Relaxed structures from a DFT study of H2 adsorbed on Mo(110) precovered with 4.5 N(CH3)2 per nm²

They can include metastable forms and reference structures, such as a clean host or a free molecule. Learned potentials proposed many of the starting structures, and made any amorphous part.

A slab (C10H32Mo64N5), relaxed in rev-vdW-DF2 with the first 32 atoms held:
111
Lattice="10.9074 0 0 -3.6358 10.2836 0 0 0 25" pbc="T T F"
Mo 0 0 6
Mo 2.727 0 6
Mo 5.454 0 6
Mo 8.181 0 6
Mo -0.909 2.571 6
Mo 1.818 2.571 6
Mo 4.545 2.571 6
Mo 7.272 2.571 6
Mo -1.818 5.142 6
Mo 0.909 5.142 6
Mo 3.636 5.142 6
Mo 6.363 5.142 6
Mo -2.727 7.713 6
Mo 0 7.713 6
Mo 2.727 7.713 6
Mo 5.454 7.713 6
Mo 0.909 1.285 8.226
Mo 3.636 1.285 8.226
Mo 6.363 1.285 8.226
Mo 9.089 1.285 8.226
Mo 0 3.856 8.226
Mo 2.727 3.856 8.226
Mo 5.454 3.856 8.226
Mo 8.181 3.856 8.226
Mo -0.909 6.427 8.226
Mo 1.818 6.427 8.226
Mo 4.545 6.427 8.226
Mo 7.272 6.427 8.226
Mo -1.818 8.998 8.226
Mo 0.909 8.998 8.226
Mo 3.636 8.998 8.226
Mo 6.363 8.998 8.226
Mo 2.706 0.013 10.44
Mo -0.888 2.559 10.446
Mo 1.839 2.558 10.435
Mo 6.359 5.133 10.444
Mo 2.725 7.714 10.45
Mo 5.436 0.022 10.489
Mo 8.148 0.033 10.488
Mo 10.875 0.025 10.469
Mo 7.304 2.53 10.502
Mo 4.545 2.559 10.492
Mo 0.92 5.15 10.473
Mo 3.624 5.152 10.472
Mo 9.083 5.152 10.463
Mo -2.715 7.695 10.461
Mo 0.022 7.707 10.452
Mo 5.472 7.703 10.451
Mo -0.012 3.825 12.521
Mo 8.172 3.804 12.548
Mo 5.496 3.857 12.549
Mo -1.814 9.021 12.526
Mo 3.61 9 12.547
Mo 6.381 8.977 12.538
Mo 4.627 6.428 12.552
Mo 0.908 8.953 12.559
Mo 0.916 1.236 12.666
Mo 3.584 1.381 12.662
Mo 2.748 3.963 12.701
Mo -0.918 6.349 12.681
Mo 1.779 6.446 12.68
Mo 7.314 6.492 12.7
Mo 6.294 1.247 12.923
Mo 9.066 1.269 12.916
N 4.662 1.339 14.535
N -0.232 1.352 14.503
N 2.472 5.436 14.488
N -2.228 6.433 14.463
H 4.413 8.963 14.488
N 7.665 0.829 14.581
H 4.617 5.846 14.588
H -0.282 3.476 14.689
H 8.51 4.335 14.798
H -1.897 8.532 14.762
H 4.892 3.434 14.875
H 0.915 9.507 14.883
H 6.964 9.565 14.978
H 0.439 5.247 15.07
C 3.672 5.891 15.196
C 4.037 9.771 15.183
C -0.004 2.573 15.272
C -2.062 7.598 15.336
C -0.049 0.246 15.447
C 4.362 0.189 15.398
C 4.468 2.538 15.368
H 7.347 2.779 15.352
C 8.519 5.287 15.362
C 1.419 5.449 15.519
H 1.054 2.658 15.579
H 3.393 2.733 15.555
H 3.544 6.912 15.599
H 3.054 9.486 15.586
H 3.3 0.196 15.711
C 7.567 1.767 15.71
H 1.003 0.183 15.791
H 7.573 5.356 15.935
H 3.909 5.221 16.05
H 1.365 6.446 16
H -1.178 7.47 15.995
H 7.956 7.762 15.976
H 4.769 9.705 16.008
H -1.553 5.217 16.09
H -0.633 2.623 16.185
H 4.981 0.195 16.319
H 10.229 0.386 16.348
H 8.503 1.78 16.294
H 1.628 4.706 16.316
H 6.763 1.459 16.402
H 4.968 2.437 16.351
H 5.772 7.351 17.16
H 5.497 7.424 17.855

A slab (C10H32Mo64N5), relaxed in rev-vdW-DF2 with the first 32 atoms held:
111
Lattice="10.9074 0 0 -3.6358 10.2836 0 0 0 25" pbc="T T F"
Mo 0 0 6
Mo 2.727 0 6
Mo 5.454 0 6
Mo 8.181 0 6
Mo -0.909 2.571 6
Mo 1.818 2.571 6
Mo 4.545 2.571 6
Mo 7.272 2.571 6
Mo -1.818 5.142 6
Mo 0.909 5.142 6
Mo 3.636 5.142 6
Mo 6.363 5.142 6
Mo -2.727 7.713 6
Mo 0 7.713 6
Mo 2.727 7.713 6
Mo 5.454 7.713 6
Mo 0.909 1.285 8.226
Mo 3.636 1.285 8.226
Mo 6.363 1.285 8.226
Mo 9.089 1.285 8.226
Mo 0 3.856 8.226
Mo 2.727 3.856 8.226
Mo 5.454 3.856 8.226
Mo 8.181 3.856 8.226
Mo -0.909 6.427 8.226
Mo 1.818 6.427 8.226
Mo 4.545 6.427 8.226
Mo 7.272 6.427 8.226
Mo -1.818 8.998 8.226
Mo 0.909 8.998 8.226
Mo 3.636 8.998 8.226
Mo 6.363 8.998 8.226
Mo 2.706 0.013 10.44
Mo -0.888 2.559 10.446
Mo 1.839 2.558 10.435
Mo 6.359 5.133 10.444
Mo 2.725 7.714 10.45
Mo 5.436 0.022 10.489
Mo 8.148 0.033 10.488
Mo 10.875 0.025 10.469
Mo 7.304 2.529 10.502
Mo 4.545 2.559 10.492
Mo 0.92 5.149 10.474
Mo 3.624 5.152 10.472
Mo 9.083 5.152 10.463
Mo -2.715 7.694 10.461
Mo 0.022 7.707 10.452
Mo 5.472 7.703 10.451
Mo -0.013 3.824 12.521
Mo 8.172 3.804 12.548
Mo 5.496 3.857 12.549
Mo -1.814 9.021 12.526
Mo 3.61 9 12.547
Mo 6.381 8.977 12.538
Mo 4.627 6.428 12.551
Mo 0.908 8.953 12.559
Mo 0.916 1.236 12.666
Mo 3.585 1.381 12.662
Mo 2.748 3.963 12.701
Mo -0.919 6.349 12.681
Mo 1.779 6.446 12.68
Mo 7.314 6.492 12.7
Mo 6.294 1.247 12.923
Mo 9.066 1.268 12.917
N 4.662 1.342 14.535
N -0.232 1.351 14.503
N 2.472 5.437 14.488
N -2.228 6.432 14.463
H 4.412 8.961 14.488
N 7.666 0.827 14.581
H 4.617 5.847 14.588
H -0.282 3.475 14.69
H 8.509 4.334 14.797
H -1.899 8.531 14.763
H 4.897 3.437 14.872
H 0.912 9.51 14.885
H 6.963 9.564 14.978
H 0.439 5.246 15.07
C 3.672 5.891 15.196
C 4.036 9.769 15.182
C -0.004 2.572 15.273
C -2.065 7.597 15.337
C -0.049 0.245 15.447
C 4.362 0.193 15.4
C 4.471 2.542 15.366
H 7.35 2.777 15.353
C 8.517 5.285 15.362
C 1.419 5.449 15.519
H 1.054 2.657 15.58
H 3.396 2.74 15.552
H 3.543 6.912 15.6
H 3.053 9.485 15.585
H 3.3 0.203 15.714
C 7.567 1.765 15.711
H 1.002 0.182 15.791
H 7.571 5.355 15.933
H 1.364 6.446 16
H -1.182 7.468 15.997
H 7.952 7.76 15.976
H 4.768 9.703 16.008
H -1.555 5.215 16.09
H 3.908 5.221 16.05
H -0.633 2.621 16.186
H 4.981 0.2 16.32
H 10.228 0.385 16.348
H 8.504 1.776 16.296
H 4.97 2.442 16.35
H 1.628 4.706 16.316
H 6.763 1.458 16.402
H 5.746 7.346 17.192
H 5.516 7.43 17.903

A slab (C10H32Mo64N5), relaxed in rev-vdW-DF2 with the first 32 atoms held:
111
Lattice="10.9074 0 0 -3.6358 10.2836 0 0 0 25" pbc="T T F"
Mo 0 0 6
Mo 2.727 0 6
Mo 5.454 0 6
Mo 8.181 0 6
Mo -0.909 2.571 6
Mo 1.818 2.571 6
Mo 4.545 2.571 6
Mo 7.272 2.571 6
Mo -1.818 5.142 6
Mo 0.909 5.142 6
Mo 3.636 5.142 6
Mo 6.363 5.142 6
Mo -2.727 7.713 6
Mo 0 7.713 6
Mo 2.727 7.713 6
Mo 5.454 7.713 6
Mo 0.909 1.285 8.226
Mo 3.636 1.285 8.226
Mo 6.363 1.285 8.226
Mo 9.089 1.285 8.226
Mo 0 3.856 8.226
Mo 2.727 3.856 8.226
Mo 5.454 3.856 8.226
Mo 8.181 3.856 8.226
Mo -0.909 6.427 8.226
Mo 1.818 6.427 8.226
Mo 4.545 6.427 8.226
Mo 7.272 6.427 8.226
Mo -1.818 8.998 8.226
Mo 0.909 8.998 8.226
Mo 3.636 8.998 8.226
Mo 6.363 8.998 8.226
Mo 3.653 5.136 10.438
Mo 8.161 7.72 10.412
Mo 0.002 0 10.487
Mo 2.721 0.008 10.474
Mo 8.17 0.002 10.466
Mo 1.811 2.577 10.455
Mo 4.545 2.571 10.459
Mo 7.286 2.571 10.459
Mo 9.989 2.562 10.47
Mo 0.911 5.128 10.454
Mo 6.356 5.144 10.498
Mo 9.083 5.137 10.478
Mo -0.014 7.728 10.45
Mo 2.737 7.727 10.461
Mo 5.458 7.704 10.49
Mo 1.833 10.271 10.46
Mo 3.57 1.326 12.545
Mo 1.795 6.438 12.506
Mo -0.943 6.456 12.526
Mo 6.461 8.932 12.54
Mo 6.453 1.214 12.65
Mo 5.358 3.904 12.569
Mo 0.84 1.258 12.672
Mo 9.081 1.351 12.689
Mo 2.731 3.824 12.67
Mo 8.26 3.848 12.68
Mo 0.065 3.936 12.682
Mo 7.241 6.343 12.706
Mo 4.476 6.473 12.694
Mo -1.76 9.043 12.674
Mo 0.912 8.95 12.662
Mo 3.646 8.993 12.716
H 5.556 1.755 14.182
N 10.316 1.138 14.464
H 6.301 1.273 14.494
N 1.532 4.083 14.465
N 7.547 4.92 14.472
N -0.403 9.15 14.451
H 5.445 4.316 14.627
H 1.411 6.243 14.573
N 4.095 7.793 14.56
H 6.973 9.283 14.608
H 3.44 1.011 14.681
H -0.546 7.091 14.882
H 6.112 7.187 14.936
H 2.069 8.374 14.886
H 1.595 2.062 15.113
H -0.818 3.168 15.057
H -1.395 5.429 15.064
C 6.415 4.333 15.199
C 1.647 5.342 15.189
C 6.656 10.17 15.212
C 3.367 0.07 15.269
C 9.903 2.158 15.446
C -0.542 8.054 15.411
C 1.862 3.061 15.474
C 8.529 5.25 15.517
C 5.174 7.408 15.477
C 2.997 8.195 15.455
H 6.648 3.313 15.553
H 2.659 5.46 15.618
H 5.655 9.997 15.642
H 8.823 2.061 15.672
H 2.945 3.078 15.712
H 4.282 0.022 15.896
H 2.495 0.207 15.94
H 0.908 5.4 16.018
H 4.867 6.506 16.039
H -1.488 8.146 15.979
H 3.261 9.138 15.973
H -3.514 10.184 16.045
H 6.15 4.944 16.083
H 8.212 6.144 16.088
H 0.292 8.034 16.143
H 8.639 4.416 16.237
H 2.796 7.435 16.235
H 5.384 8.188 16.234
H -0.456 2.03 16.399
H 1.318 3.26 16.417

A slab (C10H32Mo64N5), relaxed in rev-vdW-DF2 with the first 32 atoms held:
111
Lattice="10.9074 0 0 -3.6358 10.2836 0 0 0 25" pbc="T T F"
Mo 0 0 6
Mo 2.727 0 6
Mo 5.454 0 6
Mo 8.181 0 6
Mo -0.909 2.571 6
Mo 1.818 2.571 6
Mo 4.545 2.571 6
Mo 7.272 2.571 6
Mo -1.818 5.142 6
Mo 0.909 5.142 6
Mo 3.636 5.142 6
Mo 6.363 5.142 6
Mo -2.727 7.713 6
Mo 0 7.713 6
Mo 2.727 7.713 6
Mo 5.454 7.713 6
Mo 0.909 1.285 8.226
Mo 3.636 1.285 8.226
Mo 6.363 1.285 8.226
Mo 9.089 1.285 8.226
Mo 0 3.856 8.226
Mo 2.727 3.856 8.226
Mo 5.454 3.856 8.226
Mo 8.181 3.856 8.226
Mo -0.909 6.427 8.226
Mo 1.818 6.427 8.226
Mo 4.545 6.427 8.226
Mo 7.272 6.427 8.226
Mo -1.818 8.998 8.226
Mo 0.909 8.998 8.226
Mo 3.636 8.998 8.226
Mo 6.363 8.998 8.226
Mo 2.706 0.013 10.44
Mo -0.888 2.559 10.446
Mo 1.839 2.558 10.435
Mo 6.359 5.133 10.444
Mo 2.725 7.714 10.45
Mo 5.436 0.022 10.489
Mo 8.148 0.033 10.488
Mo 10.875 0.025 10.469
Mo 7.304 2.529 10.502
Mo 4.545 2.559 10.492
Mo 0.92 5.149 10.474
Mo 3.624 5.152 10.472
Mo 9.084 5.152 10.463
Mo -2.715 7.694 10.461
Mo 0.022 7.707 10.452
Mo 5.472 7.703 10.451
Mo -0.012 3.824 12.521
Mo 8.172 3.803 12.548
Mo 5.496 3.857 12.549
Mo -1.814 9.021 12.526
Mo 3.61 9 12.547
Mo 6.381 8.977 12.538
Mo 4.627 6.428 12.552
Mo 0.908 8.953 12.559
Mo 0.916 1.236 12.666
Mo 3.585 1.381 12.662
Mo 2.748 3.962 12.701
Mo -0.919 6.349 12.681
Mo 1.779 6.445 12.68
Mo 7.314 6.492 12.7
Mo 6.295 1.246 12.923
Mo 9.066 1.268 12.917
N 4.662 1.341 14.535
N -0.232 1.351 14.503
N 2.472 5.436 14.488
N -2.229 6.432 14.463
H 4.413 8.961 14.488
N 7.666 0.827 14.581
H 4.617 5.846 14.588
H -0.282 3.475 14.69
H 8.509 4.333 14.797
H -1.898 8.53 14.763
H 4.894 3.436 14.873
H 0.914 9.508 14.884
H 6.965 9.564 14.977
H 0.439 5.246 15.07
C 3.672 5.891 15.196
C 4.037 9.769 15.182
C -0.004 2.571 15.273
C -2.064 7.596 15.337
C -0.048 0.244 15.447
C 4.362 0.191 15.399
C 4.47 2.539 15.367
H 7.349 2.777 15.354
C 8.517 5.284 15.361
C 1.419 5.448 15.519
H 1.054 2.656 15.58
H 3.395 2.736 15.554
H 3.543 6.911 15.6
H 3.054 9.484 15.585
H 3.301 0.199 15.713
C 7.567 1.764 15.711
H 1.004 0.182 15.791
H 7.57 5.354 15.933
H 3.908 5.22 16.05
H 1.364 6.445 16
H -1.181 7.467 15.997
H 7.953 7.76 15.976
H 4.769 9.703 16.008
H -1.555 5.214 16.09
H -0.633 2.621 16.186
H 4.982 0.197 16.32
H 10.229 0.384 16.348
H 8.504 1.776 16.295
H 1.628 4.705 16.316
H 6.764 1.456 16.402
H 4.97 2.44 16.35
H 5.753 7.33 17.163
H 5.505 7.386 17.871

A slab (C10H32Mo64N5), relaxed in rev-vdW-DF2 with the first 32 atoms held:
111
Lattice="10.9074 0 0 -3.6358 10.2836 0 0 0 25" pbc="T T F"
Mo 0 0 6
Mo 2.727 0 6
Mo 5.454 0 6
Mo 8.181 0 6
Mo -0.909 2.571 6
Mo 1.818 2.571 6
Mo 4.545 2.571 6
Mo 7.272 2.571 6
Mo -1.818 5.142 6
Mo 0.909 5.142 6
Mo 3.636 5.142 6
Mo 6.363 5.142 6
Mo -2.727 7.713 6
Mo 0 7.713 6
Mo 2.727 7.713 6
Mo 5.454 7.713 6
Mo 0.909 1.285 8.226
Mo 3.636 1.285 8.226
Mo 6.363 1.285 8.226
Mo 9.089 1.285 8.226
Mo 0 3.856 8.226
Mo 2.727 3.856 8.226
Mo 5.454 3.856 8.226
Mo 8.181 3.856 8.226
Mo -0.909 6.427 8.226
Mo 1.818 6.427 8.226
Mo 4.545 6.427 8.226
Mo 7.272 6.427 8.226
Mo -1.818 8.998 8.226
Mo 0.909 8.998 8.226
Mo 3.636 8.998 8.226
Mo 6.363 8.998 8.226
Mo 1.829 2.564 10.413
Mo 0.941 5.121 10.434
Mo 3.649 5.139 10.42
Mo 8.166 7.72 10.412
Mo 2.729 0.003 10.48
Mo 8.172 0.009 10.462
Mo 4.515 2.592 10.464
Mo 7.278 2.57 10.456
Mo 9.99 2.558 10.467
Mo 6.356 5.145 10.489
Mo 9.076 5.147 10.47
Mo -0.008 7.724 10.472
Mo 2.739 7.73 10.474
Mo 5.457 7.713 10.485
Mo -3.635 10.279 10.48
Mo 1.826 10.275 10.463
Mo 0.084 3.878 12.538
Mo 1.82 6.34 12.533
Mo -0.92 6.432 12.524
Mo 6.459 8.947 12.52
Mo 6.451 1.22 12.649
Mo 0.898 1.305 12.644
Mo 3.564 1.386 12.551
Mo 5.331 3.894 12.553
Mo 9.106 1.38 12.703
Mo 8.213 3.856 12.656
Mo 7.25 6.346 12.697
Mo 4.481 6.431 12.67
Mo -1.745 9.039 12.686
Mo 0.908 8.975 12.665
Mo 3.607 8.967 12.709
Mo 2.698 3.872 13.261
H 5.676 1.702 14.268
N -0.428 1.254 14.418
H 6.424 1.202 14.509
N 7.599 4.985 14.453
N 4.045 7.665 14.471
N -0.409 9.173 14.461
H 3.076 1.036 14.648
H 5.525 4.421 14.66
H 1.939 7.397 14.704
H 6.995 9.415 14.654
H -0.421 3.339 14.846
H -1.318 5.509 14.941
H 6.127 7.601 14.946
H -0.272 7.122 14.953
C 10.457 0.055 15.248
N 2.634 3.932 15.244
C 6.484 4.446 15.233
C 3.277 0.12 15.251
C 2.832 7.675 15.297
C -0.507 2.366 15.362
H 0.983 5.236 15.442
C 8.631 5.312 15.444
C 5.144 7.623 15.445
C -0.428 8.09 15.45
H 4.319 2.688 15.563
H 6.712 3.434 15.617
H 2.647 8.682 15.721
H 4.251 0.23 15.765
H 5.863 10.259 15.791
H 9.436 2.361 15.908
H 0.37 0.064 15.996
H 2.48 0.134 16.024
H 8.336 6.196 16.041
H -1.391 8.072 15.993
H 0.31 2.287 16.104
C 3.565 3.244 16.13
H 8.792 4.472 16.146
C 1.679 4.661 16.067
H 6.254 5.094 16.102
H 5.053 6.71 16.061
H 2.927 6.968 16.139
H 5.102 8.483 16.139
H 0.377 8.216 16.202
H 1.1 3.972 16.709
H 3.025 2.536 16.79
H 4.083 3.97 16.788
H 2.205 5.349 16.753
